Relaxed point defects in TiSr2O4 (I4/mmm)

Each is one defect in a periodic cell, named by the atoms that it adds and removes. Nearby atoms may have rearranged, and its site needn't be the most stable one. Unless it was free, the lattice is the bulk crystal's, which may come from another functional.

One O vacancy (O35Sr18Ti9, charge +2), relaxed in r2SCAN:
62
Lattice="-5.8328 -5.8328 -6.2928 -5.8328 5.8328 -6.2928 5.8328 -5.8328 -6.2928" pbc="T T T"
O -7.731 -3.933 -14.61
O -3.934 -3.933 -14.61
Sr -1.981 -9.671 -14.428
Sr -1.956 -5.832 -14.429
Sr -5.833 -1.967 -14.426
Sr -1.983 -1.994 -14.428
Ti -3.895 -7.769 -12.596
O -1.952 -7.775 -12.613
Ti 0.001 -7.764 -12.58
O -3.904 -5.834 -12.585
O -5.832 -3.902 -12.586
Ti -3.895 -3.896 -12.597
O -1.952 -3.895 -12.612
Ti 0 -3.896 -12.58
O -7.777 -1.953 -12.612
O -3.888 -1.953 -12.612
O 0.001 -9.783 -12.436
O 0.001 -1.889 -12.437
O -9.797 -0.004 -12.372
O -1.867 -0.004 -12.371
Sr -2.052 -9.612 -10.785
Sr -1.953 -5.832 -10.752
Sr -2.054 -2.055 -10.784
Sr -5.833 -1.941 -10.754
O -3.878 -7.785 -10.611
O 0.001 -7.732 -10.609
O -3.878 -3.883 -10.611
O 0 -3.938 -10.609
O -7.712 -0.002 -10.609
O -3.952 -0.003 -10.609
O -5.832 -2.057 -8.259
O -1.898 -1.902 -8.317
O 1.899 -1.901 -8.318
O -5.833 2.054 -8.258
O -2.086 -5.834 -8.249
O 2.088 -5.834 -8.249
Sr 0 -3.865 -8.133
Sr -3.851 -3.838 -8.135
Sr -3.876 0.001 -8.136
Sr -3.849 3.839 -8.135
Sr 0.001 -0.001 -8.011
O 0.001 -5.834 -6.371
O -5.832 -0.002 -6.355
Ti -1.941 -5.832 -6.292
Ti 1.939 -5.832 -6.292
O -1.946 -3.884 -6.319
O 1.947 -3.884 -6.319
O -3.88 -1.942 -6.32
Ti -1.937 -1.936 -6.303
O 0.001 -1.937 -6.293
O -1.928 -0.002 -6.292
O -3.88 1.937 -6.319
Ti -1.937 1.937 -6.304
Sr 0 -3.892 -4.461
Sr -3.78 -3.778 -4.491
Sr -3.879 0 -4.459
Sr 0.001 0 -4.493
Sr -3.779 3.777 -4.491
O -1.953 -1.953 -4.318
O -1.953 1.95 -4.318
O -0.001 0 -2.028
Ti 0 0.001 -0.227

One Sr vacancy (O36Sr17Ti9, charge -2), relaxed in r2SCAN:
62
Lattice="-5.8328 -5.8328 -6.2928 -5.8328 5.8328 -6.2928 5.8328 -5.8328 -6.2928" pbc="T T T"
O -3.724 -7.931 -14.567
O -3.723 -3.733 -14.567
Sr -1.942 -5.833 -14.413
Sr -9.745 -1.912 -14.422
Sr -5.834 -1.928 -14.408
Sr -1.92 -1.912 -14.422
Ti -3.911 -3.911 -12.678
Ti -0.002 -7.779 -12.571
O -3.837 -5.833 -12.634
Ti 0 -3.885 -12.572
O -5.833 -3.819 -12.615
Ti -7.783 0.002 -12.558
Ti -3.883 0.001 -12.559
Ti 0 0.001 -12.557
O -1.93 -7.787 -12.534
O 0 -5.833 -12.542
O -1.931 -3.879 -12.534
O -7.783 -1.931 -12.55
O -3.883 -1.929 -12.55
O -5.833 -0.001 -12.537
Sr -1.99 -5.831 -10.762
Sr -5.834 -1.995 -10.767
Sr -1.935 -9.722 -10.725
Sr -1.934 -1.942 -10.725
O 0.001 0 -10.697
O 0.001 -7.815 -10.564
O -3.915 -7.747 -10.602
O -3.917 -3.918 -10.602
O 0 -3.852 -10.564
O -7.821 -0.002 -10.568
O -3.844 0 -10.568
O -1.905 -5.834 -8.281
O 1.905 -5.833 -8.281
O -2.108 -2.102 -8.274
O -5.831 -1.905 -8.277
O -5.832 1.904 -8.276
O -2.11 2.099 -8.274
Sr -3.912 -3.919 -8.128
Sr -0.001 -3.904 -8.116
Sr 3.909 -3.919 -8.128
Sr -3.893 0.001 -8.12
Ti -1.925 -1.918 -6.385
Ti 1.92 -1.919 -6.384
Ti -1.923 1.923 -6.385
O -3.884 -5.834 -6.33
O 3.883 -5.833 -6.329
O -5.833 -3.883 -6.322
O -1.949 -3.905 -6.256
O 1.949 -3.904 -6.256
O 0 -2.016 -6.323
O -1.997 -0.001 -6.341
O -5.833 3.883 -6.321
O -3.901 -1.955 -6.241
O -3.902 1.954 -6.242
Sr -0.001 0 -4.551
Sr -0.001 -3.834 -4.473
Sr -3.846 0.002 -4.469
Sr -3.901 -3.889 -4.432
Sr -3.899 3.89 -4.432
O -1.916 -1.914 -4.309
O -1.916 1.911 -4.309
O -0.001 0.001 -2.049

One Ti vacancy (O36Sr18Ti8, charge -4), relaxed in r2SCAN:
62
Lattice="-5.8328 -5.8328 -6.2928 -5.8328 5.8328 -6.2928 5.8328 -5.8328 -6.2928" pbc="T T T"
O -7.773 -3.889 -14.568
O -3.893 -3.891 -14.568
Sr -1.935 -5.834 -14.401
Sr -5.832 -1.938 -14.406
Sr -1.776 -1.778 -14.381
O -1.948 -7.754 -12.585
O -3.863 -5.834 -12.586
Ti -7.804 -3.86 -12.586
O -5.832 -3.869 -12.587
Ti -3.859 -3.859 -12.587
O -1.949 -3.914 -12.586
O -7.764 -1.95 -12.585
O -3.9 -1.951 -12.587
O -9.616 -0.002 -12.586
Ti -7.811 -0.002 -12.585
Sr -1.935 -5.834 -10.771
Sr -5.831 -1.939 -10.766
Sr -1.778 -1.778 -10.792
O 0.001 -7.757 -10.56
O -7.772 -3.891 -10.604
O -3.894 -3.892 -10.605
O 0 -3.911 -10.56
O -7.749 -0.001 -10.561
O -3.915 -0.001 -10.561
O 0 0 -10.252
O -1.917 -5.834 -8.318
O 1.918 -5.833 -8.319
O -5.833 -1.923 -8.318
O -1.938 -1.943 -8.275
O 1.94 -1.944 -8.275
O -5.832 1.921 -8.319
Sr -4.054 -4.058 -8.087
Sr 4.054 -4.055 -8.087
Sr 0 -3.899 -8.113
Sr -3.895 -0.001 -8.109
Sr -4.05 4.05 -8.087
Sr 0.001 -0.002 -7.985
O 0.001 -5.833 -6.293
Ti 1.98 -5.834 -6.294
O 3.785 -5.834 -6.293
O -1.933 -3.885 -6.293
O 1.934 -3.885 -6.293
O -5.832 -3.786 -6.294
Ti -5.832 -1.983 -6.294
Ti -1.972 -1.977 -6.294
O 0.001 -1.968 -6.293
Ti 1.973 -1.976 -6.293
O -3.883 -1.919 -6.294
O -5.833 -0.001 -6.293
O -1.968 0 -6.293
O -3.884 1.918 -6.293
Ti -5.832 1.98 -6.293
O -5.832 3.784 -6.293
Sr 0.001 -0.003 -4.602
Sr -4.055 -4.056 -4.499
Sr 4.053 -4.055 -4.499
Sr 0.001 -3.897 -4.474
Sr -3.896 -0.002 -4.478
Sr -4.052 4.051 -4.499
O -1.938 -1.943 -4.312
O 1.94 -1.944 -4.312
O 0.001 -0.001 -2.336

One Ti vacancy (O36Sr18Ti8, charge -3, atomic moments summing to 0.9 μB), loosely relaxed in r2SCAN:
62
Lattice="-5.8328 -5.8328 -6.2928 -5.8328 5.8328 -6.2928 5.8328 -5.8328 -6.2928" pbc="T T T"
O -7.759 -3.903 -14.573
O -3.907 -3.904 -14.574
Sr -1.938 -5.834 -14.405
Sr -5.833 -1.938 -14.411
Sr -1.823 -1.827 -14.372
O -1.953 -7.752 -12.585
O -3.879 -5.834 -12.587
Ti -7.799 -3.865 -12.587
O -5.832 -3.886 -12.588
Ti -3.865 -3.864 -12.587
O -1.953 -3.916 -12.585
O -7.762 -1.955 -12.586
O -3.903 -1.955 -12.587
O 0.001 -2.039 -12.583
O -9.627 -0.001 -12.584
Ti -7.808 -0.001 -12.584
O -5.832 -0.001 -12.584
Ti -3.856 -0.001 -12.585
O -2.037 -0.001 -12.585
Sr -1.937 -5.834 -10.765
Sr -5.832 -1.943 -10.761
Sr -9.83 -1.833 -10.8
Sr -1.834 -1.832 -10.8
O 0.001 -7.77 -10.568
O -7.758 -3.906 -10.6
O -3.908 -3.907 -10.601
O 0.001 -3.899 -10.568
O -7.759 -0.001 -10.568
O -3.905 -0.002 -10.569
O 0 -0.001 -10.31
O -1.933 -5.834 -8.309
O 1.933 -5.834 -8.309
O -5.833 -1.936 -8.31
O -1.923 -1.931 -8.28
O 1.926 -1.93 -8.28
O -5.831 1.933 -8.309
Sr -4.006 -4.01 -8.079
Sr 4.008 -4.009 -8.079
Sr 0.001 -3.898 -8.118
Sr -3.891 -0.002 -8.113
Sr -4.006 4.006 -8.079
Sr 0 -0.001 -8.009
O -1.929 -3.88 -6.293
O 1.931 -3.88 -6.293
O -5.832 -3.797 -6.291
Ti -5.832 -1.978 -6.293
Ti -1.966 -1.971 -6.294
Ti 1.968 -1.971 -6.294
O -3.878 -1.919 -6.293
O 0.001 -1.95 -6.295
O -5.832 -0.002 -6.293
O -1.952 -0.001 -6.294
O -3.879 1.917 -6.292
Ti -5.832 1.975 -6.293
Sr 0 -0.002 -4.583
Sr -3.998 -4.003 -4.507
Sr 3.998 -4.003 -4.507
Sr 0.001 -3.892 -4.468
Sr -3.894 -0.002 -4.472
O -1.925 -1.93 -4.307
O 1.927 -1.929 -4.307
O 0.001 -0.001 -2.292

One interstitial O atom (O37Sr18Ti9, charge -1, atomic moments summing to 0.9 μB), loosely relaxed in r2SCAN:
64
Lattice="-5.8328 -5.8328 -6.2928 -5.8328 5.8328 -6.2928 5.8328 -5.8328 -6.2928" pbc="T T T"
O -5.819 -5.825 -16.916
O -3.867 -7.778 -14.594
O -3.828 -3.894 -14.605
Sr -5.826 -1.981 -14.453
Sr -1.945 -9.714 -14.441
Sr -5.828 -5.818 -14.442
Sr -1.942 -5.802 -14.429
Sr -1.947 -1.994 -14.431
O -5.859 -3.892 -12.739
O -0.025 -9.722 -12.594
Ti -3.882 -7.766 -12.589
O -1.945 -7.774 -12.588
Ti -0.009 -7.767 -12.588
O -3.882 -5.838 -12.61
Ti -3.916 -3.89 -12.561
O -3.894 -1.946 -12.594
O -1.945 -3.879 -12.475
O -7.777 -1.978 -12.513
Sr -1.945 -9.712 -10.776
Sr -9.69 -1.934 -10.777
Sr -5.864 -1.932 -10.773
Sr -1.947 -1.835 -10.772
Sr -1.946 -5.764 -10.689
O -4.223 -3.95 -10.693
O 0.332 -3.946 -10.693
O 0.017 -7.775 -10.62
O -7.779 0.017 -10.618
O -3.903 0.01 -10.623
O -1.946 -3.661 -9.318
O -1.946 -6.142 -8.252
O 1.96 -5.853 -8.299
O -5.856 -1.946 -8.301
O -1.941 -1.679 -8.282
O -5.896 1.942 -8.313
O -1.945 1.943 -8.339
Sr -3.984 -3.875 -8.179
Sr 0.093 -3.876 -8.178
Sr -3.897 0.013 -8.152
Sr -3.895 3.85 -8.157
Ti -1.945 -5.852 -6.371
O -1.945 -3.898 -6.396
O -3.864 1.938 -6.447
Ti -5.833 -5.832 -6.324
O -3.892 -5.824 -6.327
O 0.001 -5.825 -6.327
Ti 1.941 -5.832 -6.325
O 3.887 -5.821 -6.333
O 1.968 -3.889 -6.301
O -3.892 -1.964 -6.323
Ti -1.946 -1.954 -6.306
O 0.002 -1.965 -6.319
O -5.84 -0.005 -6.315
O -1.946 -0.007 -6.266
Ti -5.808 1.942 -6.268
Ti -1.946 1.937 -6.322
O -5.831 3.888 -6.302
Sr -3.876 -3.913 -4.491
Sr -0.015 -3.917 -4.49
Sr -3.851 -0.02 -4.481
Sr -0.04 -0.019 -4.484
O -1.944 -1.988 -4.34
O 1.929 -1.942 -4.326
O -1.945 1.907 -4.32
O -0.017 -0.02 -2.008

One interstitial Sr atom (O36Sr19Ti9, charge +2), loosely relaxed in r2SCAN:
64
Lattice="-5.8328 -5.8328 -6.2928 -5.8328 5.8328 -6.2928 5.8328 -5.8328 -6.2928" pbc="T T T"
O -5.825 -5.792 -16.898
O -3.843 -7.767 -14.569
Sr -1.945 -5.849 -14.458
O -3.74 -3.889 -14.489
Sr -1.944 -1.929 -14.457
Sr -5.835 -5.816 -14.41
Sr -5.836 -1.962 -14.411
O -0.047 -9.72 -12.555
O -1.945 -7.826 -12.611
O -3.863 -5.839 -12.55
O -5.814 -3.888 -12.606
Ti -3.868 -3.888 -12.555
Ti -0.028 -3.889 -12.55
O -7.779 -1.928 -12.566
O -3.865 -1.937 -12.551
Ti -3.9 -0.011 -12.582
O -0.028 -5.838 -12.549
O -0.027 -1.937 -12.55
O -1.945 -3.888 -12.189
Sr -1.947 -1.535 -10.852
Sr -1.948 -6.243 -10.849
Sr -9.704 -1.954 -10.764
Sr -5.855 -1.953 -10.766
O -7.78 0.136 -10.69
O 0.009 -7.815 -10.605
O -7.776 -3.889 -10.609
O -3.901 0.041 -10.605
O -4.082 -3.888 -10.494
O 0.189 -3.889 -10.492
Sr -1.949 -3.889 -9.434
O -1.946 -6.026 -8.384
O -1.944 -1.751 -8.386
O 1.99 -5.843 -8.277
O -5.879 -1.934 -8.277
O -1.945 1.944 -8.268
O -5.979 1.945 -8.194
Sr 3.887 -3.888 -8.132
Sr -3.891 0.015 -8.117
Sr -3.89 3.873 -8.117
Sr -4.311 -3.889 -8.035
Sr 0.424 -3.888 -8.035
O -1.945 -3.889 -6.664
O -3.899 -5.804 -6.342
Ti -1.945 -5.817 -6.347
O 0.006 -5.803 -6.343
O 3.886 -5.782 -6.319
O 1.988 -3.889 -6.261
O -3.897 -1.973 -6.342
Ti -1.945 -1.961 -6.348
O 0.007 -1.974 -6.342
Ti -5.824 -1.934 -6.288
Ti 1.934 -1.934 -6.287
O -1.946 -0.017 -6.274
O -3.907 1.945 -6.312
Ti -1.948 1.943 -6.297
Ti -5.825 5.822 -6.288
Sr 3.886 -3.887 -4.452
Sr -3.871 0.009 -4.472
Sr -0.023 0.01 -4.473
Sr -3.882 -3.888 -4.444
Sr -0.011 -3.889 -4.443
O -1.946 -2.079 -4.398
O 1.932 -1.984 -4.311
O -0.047 -0.009 -1.985

One interstitial Ti atom (O36Sr18Ti10, charge +4), relaxed in r2SCAN:
64
Lattice="-5.8328 -5.8328 -6.2928 -5.8328 5.8328 -6.2928 5.8328 -5.8328 -6.2928" pbc="T T T"
O -3.966 -3.888 -14.606
O -7.776 -3.888 -14.541
Sr -1.948 -5.937 -14.444
Sr -9.722 -1.912 -14.411
Sr -5.836 -1.913 -14.411
Sr -1.947 -1.84 -14.443
Ti -3.866 -3.889 -12.775
O -1.944 -3.888 -12.718
O -7.778 -1.899 -12.678
O -1.946 -7.81 -12.643
Ti 0.003 -7.773 -12.576
O -3.881 -5.818 -12.592
O -0.009 -5.817 -12.593
O -3.881 -1.959 -12.592
O -0.009 -1.959 -12.593
Ti -3.894 -0.005 -12.577
Ti 0.003 -0.006 -12.576
O -0.036 -9.721 -12.521
O -5.785 -3.888 -12.481
Ti -7.778 0.027 -12.415
Sr -1.946 -6.116 -10.961
Sr -1.945 -1.661 -10.961
Sr -5.826 -5.815 -10.765
Sr -5.828 -1.961 -10.766
O -3.879 -7.758 -10.612
O -0.011 -7.758 -10.612
O -7.778 -0.075 -10.578
O -3.88 -0.02 -10.612
O -0.01 -0.02 -10.611
O -3.49 -3.888 -10.412
O -0.4 -3.889 -10.411
Ti -1.946 -3.89 -9.425
O -1.946 -5.445 -8.455
O -1.947 -2.333 -8.456
O -5.828 -5.818 -8.274
O 1.937 -5.817 -8.275
O -5.828 -1.958 -8.274
O 1.936 -1.959 -8.275
O -5.756 1.944 -8.314
Sr 3.887 -3.888 -8.138
Sr -3.888 -0.032 -8.118
Sr -0.004 -0.031 -8.118
Sr -4.207 -3.888 -7.936
Sr 0.313 -3.888 -7.935
Ti -5.861 1.944 -6.485
O 3.887 -5.799 -6.351
O -1.946 -0.046 -6.383
O -3.876 -5.82 -6.314
O -0.016 -5.821 -6.314
O -3.875 -1.957 -6.314
O -0.016 -1.956 -6.313
Ti 1.938 -1.939 -6.283
Ti -1.949 1.944 -6.308
O 1.977 -3.888 -6.228
O -3.936 1.945 -6.189
O -1.946 -3.888 -6.13
Ti -1.946 -1.971 -6.118
Sr -3.899 0.016 -4.472
Sr -3.897 3.873 -4.473
Sr -3.976 -3.889 -4.444
Sr 0.085 -3.888 -4.445
Sr 3.886 -3.889 -4.448
O -1.946 -1.869 -4.284
O -1.943 1.944 -4.336

O in place of one Sr atom (O37Sr17Ti9, charge -2), loosely relaxed in r2SCAN:
63
Lattice="-5.8328 -5.8328 -6.2928 -5.8328 5.8328 -6.2928 5.8328 -5.8328 -6.2928" pbc="T T T"
O -5.483 -5.962 -16.963
O -3.713 -3.72 -14.535
Sr -1.937 -5.827 -14.391
Sr -5.823 -1.953 -14.385
Sr -9.723 -1.929 -14.399
Sr -1.957 -1.936 -14.391
Ti -3.917 -7.738 -12.664
Ti -7.744 -3.917 -12.663
O 0.001 -9.737 -12.551
O -3.844 -5.832 -12.62
Ti -3.896 -3.905 -12.635
Ti 0.006 -3.879 -12.551
O -5.829 -3.815 -12.594
O -5.822 -0.006 -12.57
O -1.932 -7.772 -12.521
Ti 0.005 -7.765 -12.535
O 0.01 -5.835 -12.527
O -1.928 -3.897 -12.506
O -7.765 -1.93 -12.516
O -3.864 -1.928 -12.507
Ti -7.769 -0.005 -12.538
Ti -3.882 0.003 -12.506
O -1.898 0.003 -12.476
Sr -5.833 -5.827 -10.853
Sr -1.992 -9.65 -10.688
Sr -1.988 -5.819 -10.738
Sr -9.656 -2.004 -10.709
Sr -5.819 -1.995 -10.733
O -3.931 -7.727 -10.574
O -3.931 -3.943 -10.576
Sr -1.851 -1.863 -10.643
O -7.783 -0.014 -10.553
O -0.007 -7.79 -10.539
O 0.009 -3.835 -10.545
O -3.948 0.007 -10.549
O -0.717 0.193 -9.696
O -5.852 -5.809 -8.308
O -1.919 -5.828 -8.261
O 2.11 -2.11 -8.251
O -5.83 1.888 -8.258
O 1.991 -5.837 -8.238
O -2.131 -2.154 -8.22
O -5.82 -1.936 -8.241
O -2.161 2.146 -8.221
Sr -3.886 -3.894 -8.105
Sr 0.003 -3.898 -8.09
Sr 3.892 -3.892 -8.091
Sr -3.863 0.006 -8.105
Ti -5.823 -5.827 -6.405
O -5.838 3.882 -6.36
O -3.886 -5.853 -6.321
O 0 -2.025 -6.3
Ti -1.922 -1.927 -6.349
O -1.99 -0.004 -6.321
O -1.948 -3.914 -6.208
O 1.955 -3.903 -6.232
O -3.9 -1.959 -6.198
O -3.9 1.943 -6.202
Sr -3.914 -3.913 -4.396
Sr -0.003 -3.848 -4.444
Sr -3.829 -0.005 -4.44
O -1.9 -1.905 -4.276
O -1.91 1.908 -4.269

O in place of one Sr atom (O37Sr17Ti9, charge -4), loosely relaxed in r2SCAN:
63
Lattice="-5.8328 -5.8328 -6.2928 -5.8328 5.8328 -6.2928 5.8328 -5.8328 -6.2928" pbc="T T T"
Ti -5.771 -5.818 -18.749
O -5.636 -5.643 -16.938
O -3.606 -7.896 -14.529
O -3.691 -3.734 -14.48
O -7.879 -3.535 -14.537
Sr -1.975 -5.783 -14.378
Sr -5.777 -1.957 -14.397
Sr -1.906 -1.908 -14.265
Ti -7.754 -3.89 -12.667
O -3.814 -5.838 -12.594
Ti -3.928 -3.924 -12.589
O -5.816 -3.785 -12.608
O -9.698 -0.076 -12.64
O -5.817 -0.07 -12.609
O 0.004 -5.824 -12.538
Ti -7.752 0.018 -12.548
Ti -3.883 0.005 -12.458
O -1.888 -7.81 -12.397
O -1.915 -3.896 -12.383
Ti 0.007 -3.873 -12.434
O -7.771 -1.944 -12.394
O -3.836 -1.918 -12.433
O -0.02 -1.923 -12.417
O -1.927 0.07 -12.427
Sr -1.99 -5.848 -10.713
Sr -5.879 -1.985 -10.727
Sr -9.637 -1.941 -10.672
Sr -1.829 -9.81 -10.595
O 0.247 -7.791 -10.604
O -4.019 -3.974 -10.58
Sr -1.941 -1.912 -10.624
O -4.047 0.091 -10.565
O 0.191 -3.961 -10.546
O -7.748 -3.887 -10.514
O -7.786 0.012 -10.51
O -1.868 -2.993 -8.56
O -1.913 -0.544 -8.637
O -1.906 -6.016 -8.273
O -5.972 -1.857 -8.271
O 2.018 -5.86 -8.219
Sr -4.118 0.225 -8.158
O -5.897 2.01 -8.219
Sr -3.932 -4.059 -8.131
Sr 0.154 -4.079 -8.117
Sr 3.927 -3.946 -8.072
Sr -3.943 3.925 -8.107
Ti -1.845 -1.666 -7.241
O -3.76 -1.869 -6.645
O -0.033 -1.959 -6.531
Ti 1.906 -1.929 -6.368
O -5.745 -3.844 -6.338
Ti -5.793 -1.939 -6.328
O -3.896 2.011 -6.296
O -1.941 -3.99 -6.206
O 1.922 -3.876 -6.238
O -1.965 0.095 -6.188
Sr -0.149 -3.683 -4.479
Sr -3.699 -0.111 -4.461
Sr -0.123 -0.082 -4.524
Sr -3.714 -3.757 -4.429
O 1.795 -1.883 -4.315
O -1.923 -1.923 -4.014
O -0.029 -0.02 -1.961

O in place of one Sr atom (O37Sr17Ti9, charge -1, atomic moments summing to 0.9 μB), loosely relaxed in r2SCAN:
63
Lattice="-5.8328 -5.8328 -6.2928 -5.8328 5.8328 -6.2928 5.8328 -5.8328 -6.2928" pbc="T T T"
O -5.528 -5.866 -16.726
O -3.73 -7.927 -14.557
O -3.729 -3.735 -14.557
O -7.943 -3.706 -14.547
Sr -1.945 -9.711 -14.392
Sr -1.937 -5.829 -14.4
Sr -5.834 -1.952 -14.392
Sr -9.719 -1.944 -14.395
Sr -1.945 -1.949 -14.392
Ti -3.914 -7.74 -12.675
Ti -7.74 -3.915 -12.668
Ti -3.914 -3.918 -12.673
O -3.847 -5.832 -12.622
O 0.008 -5.833 -12.56
O -5.828 -3.823 -12.596
Ti -7.768 0.003 -12.551
O 0.002 -9.752 -12.513
O -1.929 -7.781 -12.526
Ti 0.007 -7.766 -12.535
O -1.931 -3.883 -12.524
Ti 0.007 -3.892 -12.538
O -7.774 -1.926 -12.535
O -3.875 -1.93 -12.544
O 0.002 -1.917 -12.526
O -9.749 -0.001 -12.509
Ti -3.89 0.004 -12.539
O -1.894 0.001 -12.424
Sr -5.83 -5.828 -10.86
Sr -1.999 -5.832 -10.748
Sr -9.635 -2.006 -10.722
Sr -5.82 -1.985 -10.747
Sr -2.01 -1.998 -10.718
O 0.007 -7.781 -10.551
O -3.915 -7.742 -10.581
O -7.747 -3.916 -10.579
O -3.909 -3.92 -10.581
O 0.004 -3.881 -10.553
O -7.743 0 -10.562
O -3.949 0.003 -10.56
O -0.655 0.029 -9.484
O -2.109 -2.122 -8.254
O -1.984 -5.83 -8.25
O 2.021 -5.833 -8.238
O -5.831 -1.971 -8.241
O -5.828 1.968 -8.243
Sr -3.887 -3.88 -8.102
Sr 0.001 -3.876 -8.099
Sr -3.87 -0.001 -8.112
Ti -5.833 -5.831 -6.432
Ti -1.91 -1.913 -6.372
O 0.007 -5.832 -6.306
O 0.005 -2.007 -6.303
O -1.979 0.001 -6.33
O -1.943 -3.903 -6.244
O 1.956 -3.901 -6.249
O -3.894 -1.951 -6.226
O -3.894 1.95 -6.23
Sr 0.004 -3.844 -4.455
Sr -3.807 -3.836 -4.429
Sr 3.817 -3.821 -4.426
Sr -3.824 0.003 -4.447
O -1.916 -1.913 -4.288
O -0.023 0.006 -1.994

O in place of one Sr atom (O37Sr17Ti9, charge -3, atomic moments summing to 0.9 μB), loosely relaxed in r2SCAN:
63
Lattice="-5.8328 -5.8328 -6.2928 -5.8328 5.8328 -6.2928 5.8328 -5.8328 -6.2928" pbc="T T T"
Ti -5.797 -5.818 -18.775
O -5.721 -5.73 -16.955
O -3.655 -7.912 -14.536
O -3.694 -3.726 -14.521
O -7.91 -3.65 -14.546
Sr -1.959 -5.788 -14.4
Sr -9.746 -1.903 -14.394
Sr -5.812 -1.936 -14.397
Sr -1.899 -1.898 -14.363
Ti -3.904 -7.751 -12.657
Ti -7.747 -3.895 -12.655
O -3.821 -5.831 -12.615
Ti -3.918 -3.913 -12.632
O -5.82 -3.791 -12.614
O -5.811 -0.007 -12.555
O -1.897 -7.775 -12.458
O 0.008 -5.818 -12.534
Ti 0.009 -3.866 -12.48
O -7.77 -1.911 -12.485
O -3.86 -1.917 -12.488
O 0.004 -1.924 -12.508
Ti -3.869 0.003 -12.482
O -1.926 0.038 -12.511
O -1.917 -3.877 -12.446
Sr -1.879 -9.738 -10.667
Sr -1.993 -5.816 -10.721
Sr -5.861 -1.98 -10.745
Sr -9.659 -1.924 -10.695
Sr -1.918 -1.915 -10.677
O 0.148 -7.792 -10.585
O -3.93 -7.726 -10.591
O -3.981 -3.956 -10.606
O 0.115 -3.894 -10.554
O -7.742 -3.849 -10.552
O -3.916 0.048 -10.553
O -7.79 0.02 -10.544
O -1.934 -2.85 -8.456
O -1.811 -0.827 -8.399
O -1.885 -5.923 -8.27
O -5.893 -1.874 -8.272
O 1.979 -5.848 -8.244
Sr -4.002 -4.004 -8.157
O -5.862 1.968 -8.239
Sr 0.144 -4.016 -8.121
Sr 3.917 -3.939 -8.1
Sr -4.027 0.156 -8.123
Ti -1.879 -1.848 -6.781
O -3.817 -1.913 -6.451
O 0.004 -2.003 -6.375
O -3.865 -5.833 -6.342
Ti -1.928 -5.791 -6.269
O -5.803 -3.851 -6.321
Ti -5.816 -1.932 -6.297
O -3.889 1.994 -6.261
O -1.929 -3.904 -6.221
O 1.969 -3.884 -6.227
O -1.98 0.065 -6.184
Sr -0.08 -3.735 -4.46
Sr -3.761 -0.073 -4.453
Sr -0.063 -0.059 -4.527
Sr -3.777 -3.783 -4.435
O -1.921 -1.916 -4.184
O -0.016 -0.003 -2.006

O in place of one Ti atom (O37Sr18Ti8, charge -2), loosely relaxed in r2SCAN:
63
Lattice="-5.8328 -5.8328 -6.2928 -5.8328 5.8328 -6.2928 5.8328 -5.8328 -6.2928" pbc="T T T"
O -5.825 -5.832 -16.569
O -3.862 -3.886 -14.552
O -7.802 -3.841 -14.575
O -3.875 -7.772 -14.534
Sr -1.998 -9.538 -14.425
Sr -1.926 -5.835 -14.385
Sr -1.998 -2.096 -14.43
Sr -5.85 -1.981 -14.408
Sr -5.806 -5.837 -14.287
O 0.004 -5.853 -12.575
O -5.826 -3.871 -12.575
O -7.761 -1.954 -12.583
O -3.83 -1.946 -12.566
Ti -3.871 -7.788 -12.514
Ti 0.009 -7.802 -12.532
O -1.966 -7.735 -12.516
O -3.898 -5.839 -12.541
Ti -3.864 -3.892 -12.513
O -1.96 -3.945 -12.535
Ti 0.01 -3.912 -12.515
O 0.052 -2.141 -12.46
O -5.763 -0.011 -12.497
Sr -1.745 -9.889 -10.789
Sr -5.859 -1.963 -10.757
Sr -9.86 -1.778 -10.777
Sr -1.762 -1.788 -10.776
Sr -1.906 -5.843 -10.719
O -3.645 -0.009 -10.656
O 0.03 -7.763 -10.554
O -7.791 -3.86 -10.612
O -3.943 -3.925 -10.563
O -7.791 -0.008 -10.586
O 0.02 -3.995 -10.524
O -6.159 -5.456 -8.55
O 1.891 -5.851 -8.278
O -1.796 -5.844 -8.285
O -1.95 -1.98 -8.268
O -5.851 -1.871 -8.331
O -5.855 1.924 -8.313
Sr -3.996 -3.893 -8.063
Sr -0.02 -3.885 -8.107
Sr -3.882 -0.015 -8.13
Sr -3.937 3.829 -8.039
O 4.034 -5.752 -6.548
O -3.794 -5.852 -6.427
Ti -2.015 -5.843 -6.312
Ti 1.896 -5.844 -6.339
O -1.933 -3.892 -6.281
O 1.989 -3.903 -6.269
O -5.822 -3.75 -6.32
Ti -1.963 -1.977 -6.291
O 0.009 -1.98 -6.285
O -3.864 -1.908 -6.288
O -1.919 -0.007 -6.289
O -3.869 1.862 -6.306
Ti -1.965 1.954 -6.274
Sr -0.035 -0.02 -4.574
Sr -4.065 -4.092 -4.514
Sr -0.025 -3.883 -4.463
Sr -3.884 -0.013 -4.451
O -1.896 -1.94 -4.293
O 1.854 -1.898 -4.247
O -0.528 -0.28 -0.97
